Relaxed structures from a DFT study of an adlayer of CO on Al-terminated γ-TiAl(110)

They can include metastable forms and reference structures, such as a clean host or a free molecule. Learned potentials proposed many of the starting structures, and made any amorphous part.

A slab (Al48C8O8Ti36), relaxed in rev-vdW-DF2 with the first 48 atoms held:
100
Lattice="12.1905 0 0 -4.0635 11.2331 0 0 0 25" pbc="T T F"
Al 0 1.404 6
Al 4.064 1.404 6
Al 8.127 1.404 6
Al 0 4.212 6
Al 4.064 4.212 6
Al 8.127 4.212 6
Al 0 7.021 6
Al 4.064 7.021 6
Al 8.127 7.021 6
Al 0 9.829 6
Al 4.064 9.829 6
Al 8.127 9.829 6
Ti 2.032 0 7.404
Ti 6.095 0 7.404
Ti 10.159 0 7.404
Ti 2.032 2.808 7.404
Ti 6.095 2.808 7.404
Ti 10.159 2.808 7.404
Ti -2.032 5.617 7.404
Ti 2.032 5.617 7.404
Ti 6.095 5.617 7.404
Ti -2.032 8.425 7.404
Ti 2.032 8.425 7.404
Ti 6.095 8.425 7.404
Al 0 1.404 8.808
Al 4.064 1.404 8.808
Al 8.127 1.404 8.808
Al 0 4.212 8.808
Al 4.064 4.212 8.808
Al 8.127 4.212 8.808
Al 0 7.021 8.808
Al 4.064 7.021 8.808
Al 8.127 7.021 8.808
Al 0 9.829 8.808
Al 4.064 9.829 8.808
Al 8.127 9.829 8.808
Ti 2.032 0 10.212
Ti 6.095 0 10.212
Ti 10.159 0 10.212
Ti 2.032 2.808 10.212
Ti 6.095 2.808 10.212
Ti 10.159 2.808 10.212
Ti -2.032 5.617 10.212
Ti 2.032 5.617 10.212
Ti 6.095 5.617 10.212
Ti -2.032 8.425 10.212
Ti 2.032 8.425 10.212
Ti 6.095 8.425 10.212
Al -0.008 1.424 11.607
Al 4.074 1.43 11.602
Al 8.127 1.413 11.625
Al 0.004 4.212 11.607
Al 4.056 4.204 11.595
Al 8.134 4.203 11.607
Al 0.01 6.997 11.606
Al 4.05 7.029 11.627
Al 8.132 7.019 11.614
Al 0.012 9.816 11.619
Al 4.057 9.847 11.627
Al 8.125 9.836 11.601
Ti 6.033 0.006 13.045
Ti 6.08 5.646 13.028
Ti -2.046 8.392 12.99
Ti 2.03 8.426 13.019
Ti 6.13 8.487 13.037
Ti -2.012 11.229 13.033
Ti 10.168 0.001 13.23
Ti 2.071 2.761 13.207
Ti -2.022 5.616 13.243
Ti 10.126 2.793 13.251
Ti 6.082 2.855 13.259
Ti 2.076 5.604 13.273
Al 0.003 4.197 14.246
Al 8.041 1.338 14.297
Al 4.136 1.365 14.308
Al 0.019 1.453 14.256
Al 4.058 4.218 14.267
Al 8.11 4.217 14.259
Al 0.071 7.104 14.254
Al 3.921 9.842 14.297
Al 8.07 9.978 14.335
Al 8.257 6.94 14.366
Al 4.02 7.119 14.409
Al 0.08 9.819 14.444
C 6.054 6.957 14.546
C -1.981 9.882 14.524
C 2.116 2.118 15.137
C 6.091 3.459 15.21
C -1.708 5.931 15.235
O 6.901 7.859 15.187
O -2.836 8.962 15.164
C 5.92 10.763 15.204
C 10.007 2.72 15.301
C 1.873 5.327 15.295
O 2.148 1.869 16.316
O 6.097 3.726 16.38
O -1.573 6.062 16.415
O 5.858 10.57 16.381
O 9.951 2.694 16.483
O 1.762 5.2 16.472

A slab (Al48C8O8Ti36), relaxed in rev-vdW-DF2 with the first 48 atoms held:
100
Lattice="12.1905 0 0 -4.0635 11.2331 0 0 0 25" pbc="T T F"
Al 0 1.404 6
Al 4.064 1.404 6
Al 8.127 1.404 6
Al 0 4.212 6
Al 4.064 4.212 6
Al 8.127 4.212 6
Al 0 7.021 6
Al 4.064 7.021 6
Al 8.127 7.021 6
Al 0 9.829 6
Al 4.064 9.829 6
Al 8.127 9.829 6
Ti 2.032 0 7.404
Ti 6.095 0 7.404
Ti 10.159 0 7.404
Ti 2.032 2.808 7.404
Ti 6.095 2.808 7.404
Ti 10.159 2.808 7.404
Ti -2.032 5.617 7.404
Ti 2.032 5.617 7.404
Ti 6.095 5.617 7.404
Ti -2.032 8.425 7.404
Ti 2.032 8.425 7.404
Ti 6.095 8.425 7.404
Al 0 1.404 8.808
Al 4.064 1.404 8.808
Al 8.127 1.404 8.808
Al 0 4.212 8.808
Al 4.064 4.212 8.808
Al 8.127 4.212 8.808
Al 0 7.021 8.808
Al 4.064 7.021 8.808
Al 8.127 7.021 8.808
Al 0 9.829 8.808
Al 4.064 9.829 8.808
Al 8.127 9.829 8.808
Ti 2.032 0 10.212
Ti 6.095 0 10.212
Ti 10.159 0 10.212
Ti 2.032 2.808 10.212
Ti 6.095 2.808 10.212
Ti 10.159 2.808 10.212
Ti -2.032 5.617 10.212
Ti 2.032 5.617 10.212
Ti 6.095 5.617 10.212
Ti -2.032 8.425 10.212
Ti 2.032 8.425 10.212
Ti 6.095 8.425 10.212
Al -0.004 1.434 11.61
Al 4.064 1.424 11.589
Al 8.139 1.395 11.603
Al 0.003 4.209 11.613
Al 4.045 4.211 11.622
Al 8.137 4.212 11.636
Al 0.006 6.984 11.608
Al 4.055 7.031 11.622
Al 8.128 7.015 11.616
Al 0.002 9.808 11.615
Al 4.06 9.843 11.62
Al 8.136 9.841 11.6
Ti 2.054 0.002 13.036
Ti -2.046 8.375 12.996
Ti 2.022 8.414 13.002
Ti 6.144 8.52 13.016
Ti 1.967 11.212 13.02
Ti 6.098 2.837 13.076
Ti 6.065 5.633 13.057
Ti 10.176 0.008 13.222
Ti 2.121 2.759 13.247
Ti 10.07 2.789 13.274
Ti 2.116 5.597 13.29
Ti 10.133 5.593 13.26
Al 0.007 4.198 14.238
Al 0.076 7.075 14.25
Al 4.183 1.349 14.289
Al 8 1.32 14.282
Al 0.018 1.471 14.251
Al 3.912 9.847 14.287
Al 8.074 9.986 14.34
Al 8.072 4.2 14.368
Al 8.25 6.937 14.373
Al 4.016 7.154 14.391
Al 0.084 9.808 14.438
Al 3.98 4.194 14.506
C 6.037 7.015 14.506
C -1.973 9.876 14.518
C 6.016 3.853 14.772
O 6.903 7.9 15.149
C 2.122 2.116 15.179
C -1.719 5.896 15.25
O -2.833 8.957 15.156
C 5.916 10.729 15.18
C 9.988 2.609 15.318
C 1.899 5.402 15.318
O 5.295 4.228 15.82
O 2.101 1.851 16.35
O -1.57 6.022 16.428
O 5.843 10.519 16.355
O 9.959 2.541 16.5
O 1.793 5.302 16.498

A slab (Al48C8O8Ti36), relaxed in rev-vdW-DF2 with the first 48 atoms held:
100
Lattice="12.1905 0 0 -4.0635 11.2331 0 0 0 25" pbc="T T F"
Al 0 1.404 6
Al 4.064 1.404 6
Al 8.127 1.404 6
Al 0 4.212 6
Al 4.064 4.212 6
Al 8.127 4.212 6
Al 0 7.021 6
Al 4.064 7.021 6
Al 8.127 7.021 6
Al 0 9.829 6
Al 4.064 9.829 6
Al 8.127 9.829 6
Ti 2.032 0 7.404
Ti 6.095 0 7.404
Ti 10.159 0 7.404
Ti 2.032 2.808 7.404
Ti 6.095 2.808 7.404
Ti 10.159 2.808 7.404
Ti -2.032 5.617 7.404
Ti 2.032 5.617 7.404
Ti 6.095 5.617 7.404
Ti -2.032 8.425 7.404
Ti 2.032 8.425 7.404
Ti 6.095 8.425 7.404
Al 0 1.404 8.808
Al 4.064 1.404 8.808
Al 8.127 1.404 8.808
Al 0 4.212 8.808
Al 4.064 4.212 8.808
Al 8.127 4.212 8.808
Al 0 7.021 8.808
Al 4.064 7.021 8.808
Al 8.127 7.021 8.808
Al 0 9.829 8.808
Al 4.064 9.829 8.808
Al 8.127 9.829 8.808
Ti 2.032 0 10.212
Ti 6.095 0 10.212
Ti 10.159 0 10.212
Ti 2.032 2.808 10.212
Ti 6.095 2.808 10.212
Ti 10.159 2.808 10.212
Ti -2.032 5.617 10.212
Ti 2.032 5.617 10.212
Ti 6.095 5.617 10.212
Ti -2.032 8.425 10.212
Ti 2.032 8.425 10.212
Ti 6.095 8.425 10.212
Al -0.019 1.414 11.618
Al 4.078 1.411 11.607
Al 8.125 1.396 11.62
Al 0 4.2 11.63
Al 4.039 4.173 11.586
Al 8.129 4.211 11.621
Al 0.03 6.979 11.606
Al 4.04 7.047 11.629
Al 8.133 7.016 11.647
Al 4.055 9.835 11.634
Al 8.105 9.844 11.601
Al 0.042 9.858 11.614
Ti -1.971 8.441 12.806
Ti 6.012 5.596 12.957
Ti 1.976 8.389 13.038
Ti 10.131 5.642 13.052
Ti 6.192 8.436 13.079
Ti -2.036 11.208 13.1
Ti 2.024 2.757 13.213
Ti 6.14 2.84 13.243
Ti 10.098 2.828 13.248
Ti 2.093 5.568 13.249
Ti 2.001 11.221 13.303
Ti 6.084 11.213 13.27
Al 4.089 1.414 14.265
Al 8.124 1.398 14.288
Al -0.036 1.494 14.274
Al 4.089 4.17 14.259
Al -0.076 4.291 14.291
Al 8.123 4.442 14.294
Al -0.06 7.011 14.299
Al 4.002 9.711 14.269
Al 4.067 7.058 14.386
Al 0.009 9.718 14.42
Al 8.082 10.018 14.368
C 6.197 6.813 14.472
C -2.015 9.762 14.531
Al 8.767 7.14 14.757
C 2.045 2.023 15.11
O 6.998 7.679 15.124
C 6.28 3.325 15.221
C 6.266 0.116 15.344
C 9.92 2.857 15.295
C 2.047 5.177 15.259
O -2.941 8.957 15.335
C 5.848 10.819 15.256
O 2.068 1.735 16.285
O 6.356 3.516 16.4
O 2.005 5.022 16.438
O 5.758 10.652 16.435
O 6.361 0.182 16.524
O 9.837 2.85 16.478

A slab (Al48C8O8Ti36), relaxed in rev-vdW-DF2 with the first 48 atoms held:
100
Lattice="12.1905 0 0 -4.0635 11.2331 0 0 0 25" pbc="T T F"
Al 0 1.404 6
Al 4.064 1.404 6
Al 8.127 1.404 6
Al 0 4.212 6
Al 4.064 4.212 6
Al 8.127 4.212 6
Al 0 7.021 6
Al 4.064 7.021 6
Al 8.127 7.021 6
Al 0 9.829 6
Al 4.064 9.829 6
Al 8.127 9.829 6
Ti 2.032 0 7.404
Ti 6.095 0 7.404
Ti 10.159 0 7.404
Ti 2.032 2.808 7.404
Ti 6.095 2.808 7.404
Ti 10.159 2.808 7.404
Ti -2.032 5.617 7.404
Ti 2.032 5.617 7.404
Ti 6.095 5.617 7.404
Ti -2.032 8.425 7.404
Ti 2.032 8.425 7.404
Ti 6.095 8.425 7.404
Al 0 1.404 8.808
Al 4.064 1.404 8.808
Al 8.127 1.404 8.808
Al 0 4.212 8.808
Al 4.064 4.212 8.808
Al 8.127 4.212 8.808
Al 0 7.021 8.808
Al 4.064 7.021 8.808
Al 8.127 7.021 8.808
Al 0 9.829 8.808
Al 4.064 9.829 8.808
Al 8.127 9.829 8.808
Ti 2.032 0 10.212
Ti 6.095 0 10.212
Ti 10.159 0 10.212
Ti 2.032 2.808 10.212
Ti 6.095 2.808 10.212
Ti 10.159 2.808 10.212
Ti -2.032 5.617 10.212
Ti 2.032 5.617 10.212
Ti 6.095 5.617 10.212
Ti -2.032 8.425 10.212
Ti 2.032 8.425 10.212
Ti 6.095 8.425 10.212
Al -0.002 1.424 11.645
Al 4.058 1.404 11.594
Al 8.131 1.387 11.585
Al 0.003 4.21 11.635
Al 4.04 4.217 11.617
Al 8.136 4.211 11.636
Al 0.009 6.988 11.61
Al 4.054 7.038 11.625
Al 8.128 7.001 11.616
Al 0.005 9.815 11.623
Al 4.056 9.848 11.61
Al 8.137 9.844 11.607
Ti 6.071 2.827 13.029
Ti -2.065 8.35 12.994
Ti 2.021 8.431 13.007
Ti 6.159 8.508 12.998
Ti 2.095 2.814 13.068
Ti 6.047 5.618 13.075
Ti -2.008 11.209 13.075
Ti 6.008 0.04 13.228
Ti 10.178 0.007 13.236
Ti 10.113 2.787 13.245
Ti 2.133 5.617 13.282
Ti 10.157 5.569 13.262
Al 8.084 1.371 14.226
Al 3.984 1.42 14.298
Al 0.123 1.477 14.322
Al 0.072 4.154 14.287
Al 8.082 4.178 14.348
Al 0.081 7.039 14.251
Al 3.969 9.805 14.254
Al 8.249 6.91 14.372
Al 4.021 7.143 14.389
Al 0.051 9.72 14.424
Al 8.063 9.985 14.379
C 6.04 7.018 14.503
C -1.977 9.825 14.539
Al 3.926 4.102 14.552
C 6.021 3.867 14.716
O 6.912 7.902 15.139
C 6.052 0.685 15.165
O -2.851 8.916 15.162
C 5.887 10.752 15.199
C 10.121 2.583 15.287
C 1.986 5.621 15.329
C -1.708 5.839 15.263
O 5.328 4.23 15.78
O 6.092 0.952 16.337
O -1.572 5.953 16.442
O 5.787 10.549 16.375
O 10.134 2.513 16.468
O 1.92 5.627 16.517

A slab (Al48C10O10Ti36), relaxed in rev-vdW-DF2 with the first 48 atoms held:
104
Lattice="12.1905 0 0 -4.0635 11.2331 0 0 0 25" pbc="T T F"
Al 0 1.404 6
Al 4.064 1.404 6
Al 8.127 1.404 6
Al 0 4.212 6
Al 4.064 4.212 6
Al 8.127 4.212 6
Al 0 7.021 6
Al 4.064 7.021 6
Al 8.127 7.021 6
Al 0 9.829 6
Al 4.064 9.829 6
Al 8.127 9.829 6
Ti 2.032 0 7.404
Ti 6.095 0 7.404
Ti 10.159 0 7.404
Ti 2.032 2.808 7.404
Ti 6.095 2.808 7.404
Ti 10.159 2.808 7.404
Ti -2.032 5.617 7.404
Ti 2.032 5.617 7.404
Ti 6.095 5.617 7.404
Ti -2.032 8.425 7.404
Ti 2.032 8.425 7.404
Ti 6.095 8.425 7.404
Al 0 1.404 8.808
Al 4.064 1.404 8.808
Al 8.127 1.404 8.808
Al 0 4.212 8.808
Al 4.064 4.212 8.808
Al 8.127 4.212 8.808
Al 0 7.021 8.808
Al 4.064 7.021 8.808
Al 8.127 7.021 8.808
Al 0 9.829 8.808
Al 4.064 9.829 8.808
Al 8.127 9.829 8.808
Ti 2.032 0 10.212
Ti 6.095 0 10.212
Ti 10.159 0 10.212
Ti 2.032 2.808 10.212
Ti 6.095 2.808 10.212
Ti 10.159 2.808 10.212
Ti -2.032 5.617 10.212
Ti 2.032 5.617 10.212
Ti 6.095 5.617 10.212
Ti -2.032 8.425 10.212
Ti 2.032 8.425 10.212
Ti 6.095 8.425 10.212
Al -0.009 1.419 11.601
Al 4.072 1.41 11.585
Al 8.123 1.402 11.6
Al 0.004 4.213 11.599
Al 4.056 4.206 11.585
Al 8.136 4.197 11.602
Al 0.012 7.007 11.588
Al 4.046 7.034 11.624
Al 8.136 7.014 11.604
Al 0.017 9.815 11.623
Al 4.052 9.841 11.589
Al 8.118 9.834 11.603
Ti 6.105 5.63 13.025
Ti -2.07 8.395 13.004
Ti 6.134 8.452 13.007
Ti -2.042 11.217 13.025
Ti 10.169 0.008 13.246
Ti 2.052 2.76 13.196
Ti 6.074 2.853 13.198
Ti 2.083 5.597 13.249
Ti 10.148 5.604 13.246
Ti 6.044 0.016 13.251
Ti 10.159 2.807 13.266
Ti 2.031 8.422 13.262
Al 4.07 1.41 14.246
Al 8.113 1.416 14.237
Al 0.016 4.2 14.236
Al 4.057 4.204 14.245
Al 0.009 7.036 14.203
Al 4.053 9.81 14.205
Al 0.025 1.423 14.255
Al 8.101 4.192 14.257
Al 8.241 6.913 14.366
Al 4.067 7.035 14.36
Al -0.004 9.813 14.36
Al 8.018 9.938 14.364
C 6.058 6.963 14.562
C -1.993 9.881 14.561
C 2.055 2.151 15.141
C 6.067 3.45 15.148
C -1.77 5.955 15.241
O 6.92 7.865 15.195
O -2.857 8.978 15.194
C 5.832 10.884 15.238
C 6.287 0.29 15.268
C 10.173 2.805 15.323
C 1.848 5.307 15.265
C 2.022 8.413 15.325
O 2.052 1.915 16.322
O 6.068 3.681 16.329
O 6.417 0.39 16.445
O 1.722 5.201 16.442
O -1.65 6.101 16.42
O 5.711 10.735 16.417
O 10.181 2.804 16.504
O 2.018 8.41 16.506

A slab (Al48C10O10Ti36), relaxed in rev-vdW-DF2 with the first 48 atoms held:
104
Lattice="12.1905 0 0 -4.0635 11.2331 0 0 0 25" pbc="T T F"
Al 0 1.404 6
Al 4.064 1.404 6
Al 8.127 1.404 6
Al 0 4.212 6
Al 4.064 4.212 6
Al 8.127 4.212 6
Al 0 7.021 6
Al 4.064 7.021 6
Al 8.127 7.021 6
Al 0 9.829 6
Al 4.064 9.829 6
Al 8.127 9.829 6
Ti 2.032 0 7.404
Ti 6.095 0 7.404
Ti 10.159 0 7.404
Ti 2.032 2.808 7.404
Ti 6.095 2.808 7.404
Ti 10.159 2.808 7.404
Ti -2.032 5.617 7.404
Ti 2.032 5.617 7.404
Ti 6.095 5.617 7.404
Ti -2.032 8.425 7.404
Ti 2.032 8.425 7.404
Ti 6.095 8.425 7.404
Al 0 1.404 8.808
Al 4.064 1.404 8.808
Al 8.127 1.404 8.808
Al 0 4.212 8.808
Al 4.064 4.212 8.808
Al 8.127 4.212 8.808
Al 0 7.021 8.808
Al 4.064 7.021 8.808
Al 8.127 7.021 8.808
Al 0 9.829 8.808
Al 4.064 9.829 8.808
Al 8.127 9.829 8.808
Ti 2.032 0 10.212
Ti 6.095 0 10.212
Ti 10.159 0 10.212
Ti 2.032 2.808 10.212
Ti 6.095 2.808 10.212
Ti 10.159 2.808 10.212
Ti -2.032 5.617 10.212
Ti 2.032 5.617 10.212
Ti 6.095 5.617 10.212
Ti -2.032 8.425 10.212
Ti 2.032 8.425 10.212
Ti 6.095 8.425 10.212
Al 0.012 1.382 11.598
Al 4.074 1.389 11.605
Al 8.11 1.417 11.629
Al -0.006 4.223 11.592
Al 4.092 4.185 11.624
Al 8.118 4.223 11.58
Al 4.057 7.016 11.559
Al 8.132 7.002 11.588
Al -0.001 7.051 11.594
Al -0.004 9.839 11.602
Al 4.028 9.841 11.611
Al 8.148 9.82 11.616
Ti 2.026 5.599 12.938
Ti 6.089 8.423 12.92
Ti 10.205 2.782 13.048
Ti 6.098 11.187 13.049
Ti 1.985 2.844 13.088
Ti -1.993 5.6 13.215
Ti 6.034 5.633 13.238
Ti -2.055 8.409 13.241
Ti 2.086 8.411 13.243
Ti 1.952 0.009 13.272
Ti 6.153 0.007 13.284
Ti 6.112 2.804 13.299
Al 4.026 1.412 14.229
Al 8.147 4.225 14.197
Al 0.055 6.996 14.231
Al 4.06 7.018 14.202
Al 8.085 7.03 14.222
Al -0.015 9.835 14.218
Al 8.194 1.419 14.342
Al 0.013 4.255 14.305
Al 8.103 9.773 14.336
Al 4.153 4.175 14.441
Al 0.076 1.424 14.47
Al 3.986 9.864 14.455
C 6.092 9.924 14.629
C 2.076 4.033 14.678
C 10.245 1.783 14.764
C 9.983 5.246 15.224
C 6.11 6.041 15.241
C 2.141 0.277 15.294
C 6.268 2.92 15.345
C 2.036 8.019 15.251
C -1.843 8.303 15.285
C 1.787 11.112 15.308
O 5.331 9.471 15.645
O 2.8 4.575 15.658
O 10.969 1.449 15.819
O 9.871 5.115 16.401
O 6.144 6.182 16.422
O 2.014 7.885 16.432
O 2.231 0.368 16.477
O 6.332 2.958 16.525
O -1.743 8.263 16.462
O 1.643 11.067 16.484

A slab (Al48C10O10Ti36), relaxed in rev-vdW-DF2 with the first 48 atoms held:
104
Lattice="12.1905 0 0 -4.0635 11.2331 0 0 0 25" pbc="T T F"
Al 0 1.404 6
Al 4.064 1.404 6
Al 8.127 1.404 6
Al 0 4.212 6
Al 4.064 4.212 6
Al 8.127 4.212 6
Al 0 7.021 6
Al 4.064 7.021 6
Al 8.127 7.021 6
Al 0 9.829 6
Al 4.064 9.829 6
Al 8.127 9.829 6
Ti 2.032 0 7.404
Ti 6.095 0 7.404
Ti 10.159 0 7.404
Ti 2.032 2.808 7.404
Ti 6.095 2.808 7.404
Ti 10.159 2.808 7.404
Ti -2.032 5.617 7.404
Ti 2.032 5.617 7.404
Ti 6.095 5.617 7.404
Ti -2.032 8.425 7.404
Ti 2.032 8.425 7.404
Ti 6.095 8.425 7.404
Al 0 1.404 8.808
Al 4.064 1.404 8.808
Al 8.127 1.404 8.808
Al 0 4.212 8.808
Al 4.064 4.212 8.808
Al 8.127 4.212 8.808
Al 0 7.021 8.808
Al 4.064 7.021 8.808
Al 8.127 7.021 8.808
Al 0 9.829 8.808
Al 4.064 9.829 8.808
Al 8.127 9.829 8.808
Ti 2.032 0 10.212
Ti 6.095 0 10.212
Ti 10.159 0 10.212
Ti 2.032 2.808 10.212
Ti 6.095 2.808 10.212
Ti 10.159 2.808 10.212
Ti -2.032 5.617 10.212
Ti 2.032 5.617 10.212
Ti 6.095 5.617 10.212
Ti -2.032 8.425 10.212
Ti 2.032 8.425 10.212
Ti 6.095 8.425 10.212
Al 0.001 1.404 11.604
Al 4.068 1.402 11.6
Al 8.121 1.404 11.601
Al -0.01 4.206 11.586
Al 4.06 4.176 11.578
Al 8.137 4.208 11.598
Al -0.032 7.024 11.625
Al 4.062 7.023 11.588
Al 8.16 7.019 11.623
Al -0.01 9.834 11.601
Al 8.138 9.836 11.588
Al 4.065 9.867 11.579
Ti 2.08 5.64 12.968
Ti 6.048 8.404 12.969
Ti 6.066 5.66 13.069
Ti 2.064 8.386 13.085
Ti 2.048 0.048 13.217
Ti 6.095 2.839 13.236
Ti 10.148 2.755 13.215
Ti 2.032 2.862 13.215
Ti 6.094 11.178 13.207
Ti -2.005 5.582 13.268
Ti -2.064 8.456 13.267
Ti 2.029 11.224 13.25
Al 0.007 4.179 14.226
Al 4.061 4.246 14.234
Al 8.114 4.22 14.231
Al 0.02 9.813 14.236
Al 4.057 9.802 14.238
Al 8.122 9.867 14.229
Al 0.002 1.401 14.256
Al 4.078 1.433 14.25
Al 8.113 1.388 14.252
Al 4.064 7.019 14.383
Al 8.239 6.98 14.403
Al -0.117 7.061 14.401
C 6.176 6.833 14.669
C 1.947 7.196 14.669
C 2.188 0.34 15.24
C 10.063 2.415 15.233
C 2.046 3.39 15.19
C 6.062 10.597 15.165
C 6.139 3.188 15.257
C -1.919 5.442 15.311
C -2.138 8.57 15.314
C 1.953 11.09 15.3
O 1.216 6.607 15.618
O 6.907 7.392 15.634
O 6.037 10.393 16.345
O 2.269 0.434 16.423
O 10.013 2.306 16.416
O 6.159 3.32 16.439
O 2.057 3.575 16.371
O -1.873 5.396 16.494
O -2.178 8.605 16.497
O 1.919 11.049 16.484

A slab (Al48C10O10Ti36), relaxed in rev-vdW-DF2 with the first 48 atoms held:
104
Lattice="12.1905 0 0 -4.0635 11.2331 0 0 0 25" pbc="T T F"
Al 0 1.404 6
Al 4.064 1.404 6
Al 8.127 1.404 6
Al 0 4.212 6
Al 4.064 4.212 6
Al 8.127 4.212 6
Al 0 7.021 6
Al 4.064 7.021 6
Al 8.127 7.021 6
Al 0 9.829 6
Al 4.064 9.829 6
Al 8.127 9.829 6
Ti 2.032 0 7.404
Ti 6.095 0 7.404
Ti 10.159 0 7.404
Ti 2.032 2.808 7.404
Ti 6.095 2.808 7.404
Ti 10.159 2.808 7.404
Ti -2.032 5.617 7.404
Ti 2.032 5.617 7.404
Ti 6.095 5.617 7.404
Ti -2.032 8.425 7.404
Ti 2.032 8.425 7.404
Ti 6.095 8.425 7.404
Al 0 1.404 8.808
Al 4.064 1.404 8.808
Al 8.127 1.404 8.808
Al 0 4.212 8.808
Al 4.064 4.212 8.808
Al 8.127 4.212 8.808
Al 0 7.021 8.808
Al 4.064 7.021 8.808
Al 8.127 7.021 8.808
Al 0 9.829 8.808
Al 4.064 9.829 8.808
Al 8.127 9.829 8.808
Ti 2.032 0 10.212
Ti 6.095 0 10.212
Ti 10.159 0 10.212
Ti 2.032 2.808 10.212
Ti 6.095 2.808 10.212
Ti 10.159 2.808 10.212
Ti -2.032 5.617 10.212
Ti 2.032 5.617 10.212
Ti 6.095 5.617 10.212
Ti -2.032 8.425 10.212
Ti 2.032 8.425 10.212
Ti 6.095 8.425 10.212
Al -0.017 1.395 11.584
Al 4.076 1.401 11.585
Al 8.129 1.416 11.607
Al -0.024 4.22 11.625
Al 4.081 4.175 11.594
Al 8.137 4.204 11.601
Al -0.035 7.017 11.624
Al 4.065 7.024 11.583
Al 8.159 6.997 11.637
Al -0.009 9.84 11.578
Al 8.136 9.824 11.581
Al 4.065 9.859 11.584
Ti 2.056 8.435 12.931
Ti 2.027 2.853 13.032
Ti 6.063 8.393 12.95
Ti 5.999 5.646 13.12
Ti 2.079 5.666 13.063
Ti 2.021 0.055 13.166
Ti 2.04 11.211 13.244
Ti 6.101 11.172 13.194
Ti 6.069 2.802 13.296
Ti 10.195 2.786 13.256
Ti -1.988 5.579 13.335
Ti -2.02 8.448 13.265
Al 0.008 1.388 14.241
Al 4.048 1.394 14.228
Al 8.094 4.24 14.223
Al 4.064 9.774 14.245
Al 8.131 9.839 14.211
Al 0.01 9.85 14.207
Al 8.137 1.376 14.251
Al 0.061 4.178 14.344
Al -0.074 7.001 14.418
Al 8.236 7.022 14.41
Al 4.067 7.092 14.364
Al 4.164 4.182 14.486
C 1.995 6.849 14.643
C 2.134 3.837 14.75
C 6.199 6.745 14.728
C 2.076 0.661 15.113
C 6.111 10.639 15.167
C 10.008 2.503 15.279
C 6.305 2.909 15.333
C -1.959 8.73 15.292
C 2.004 10.936 15.279
C 10.13 5.567 15.391
O 1.276 7.377 15.637
O 6.894 7.294 15.704
O 2.845 4.139 15.818
O 2.134 0.884 16.295
O 6.116 10.452 16.348
O 9.906 2.406 16.457
O 6.418 2.937 16.512
O -1.931 8.831 16.472
O 1.989 10.846 16.46
O 10.092 5.563 16.572

A slab (Al48C12O12Ti36), relaxed in rev-vdW-DF2 with the first 48 atoms held:
108
Lattice="12.1905 0 0 -4.0635 11.2331 0 0 0 25" pbc="T T F"
Al 0 1.404 6
Al 4.064 1.404 6
Al 8.127 1.404 6
Al 0 4.212 6
Al 4.064 4.212 6
Al 8.127 4.212 6
Al 0 7.021 6
Al 4.064 7.021 6
Al 8.127 7.021 6
Al 0 9.829 6
Al 4.064 9.829 6
Al 8.127 9.829 6
Ti 2.032 0 7.404
Ti 6.095 0 7.404
Ti 10.159 0 7.404
Ti 2.032 2.808 7.404
Ti 6.095 2.808 7.404
Ti 10.159 2.808 7.404
Ti -2.032 5.617 7.404
Ti 2.032 5.617 7.404
Ti 6.095 5.617 7.404
Ti -2.032 8.425 7.404
Ti 2.032 8.425 7.404
Ti 6.095 8.425 7.404
Al 0 1.404 8.808
Al 4.064 1.404 8.808
Al 8.127 1.404 8.808
Al 0 4.212 8.808
Al 4.064 4.212 8.808
Al 8.127 4.212 8.808
Al 0 7.021 8.808
Al 4.064 7.021 8.808
Al 8.127 7.021 8.808
Al 0 9.829 8.808
Al 4.064 9.829 8.808
Al 8.127 9.829 8.808
Ti 2.032 0 10.212
Ti 6.095 0 10.212
Ti 10.159 0 10.212
Ti 2.032 2.808 10.212
Ti 6.095 2.808 10.212
Ti 10.159 2.808 10.212
Ti -2.032 5.617 10.212
Ti 2.032 5.617 10.212
Ti 6.095 5.617 10.212
Ti -2.032 8.425 10.212
Ti 2.032 8.425 10.212
Ti 6.095 8.425 10.212
Al 0 1.409 11.597
Al 4.061 1.394 11.607
Al 8.129 1.408 11.605
Al 0 4.212 11.603
Al 4.065 4.221 11.604
Al 8.126 4.203 11.603
Al 0 7.015 11.596
Al 4.061 7.015 11.605
Al 8.129 7.029 11.607
Al 0.002 9.837 11.606
Al 4.064 9.829 11.593
Al 8.125 9.82 11.607
Ti 6.125 0.01 13.202
Ti 2.063 2.808 13.205
Ti 6.055 2.801 13.202
Ti 10.167 2.811 13.21
Ti 2.02 5.609 13.208
Ti 6.136 5.621 13.202
Ti 10.13 5.614 13.205
Ti -1.988 8.434 13.199
Ti 2.021 8.424 13.203
Ti 6.062 8.412 13.201
Ti -2.076 11.222 13.199
Ti 6.11 11.231 13.204
Al 0.008 1.446 14.233
Al 8.146 1.43 14.244
Al -0.002 4.209 14.238
Al 8.117 4.15 14.245
Al 4.074 4.274 14.247
Al -0.006 6.982 14.231
Al 4.042 6.987 14.245
Al 4.064 9.832 14.225
Al 8.108 9.769 14.25
Al 0.021 9.882 14.249
Al 4.052 1.335 14.252
Al 8.139 7.085 14.252
C 6.424 0.065 15.226
C 2.335 2.744 15.233
C 5.742 2.827 15.225
C 6.451 5.601 15.223
C 9.87 5.679 15.235
C 5.745 8.356 15.222
C -1.645 8.463 15.216
C 1.914 8.457 15.25
C -2.417 11.198 15.216
C 6.258 11.182 15.247
C 10.285 2.84 15.259
C 1.862 5.567 15.254
O 6.572 0.092 16.406
O 2.46 2.717 16.413
O 5.606 2.835 16.405
O 10.343 2.854 16.441
O 1.784 5.548 16.436
O 6.588 5.595 16.404
O 9.749 5.706 16.415
O 5.589 8.33 16.401
O -1.488 8.477 16.396
O 1.862 8.473 16.432
O -2.571 11.186 16.396
O 6.331 11.16 16.429
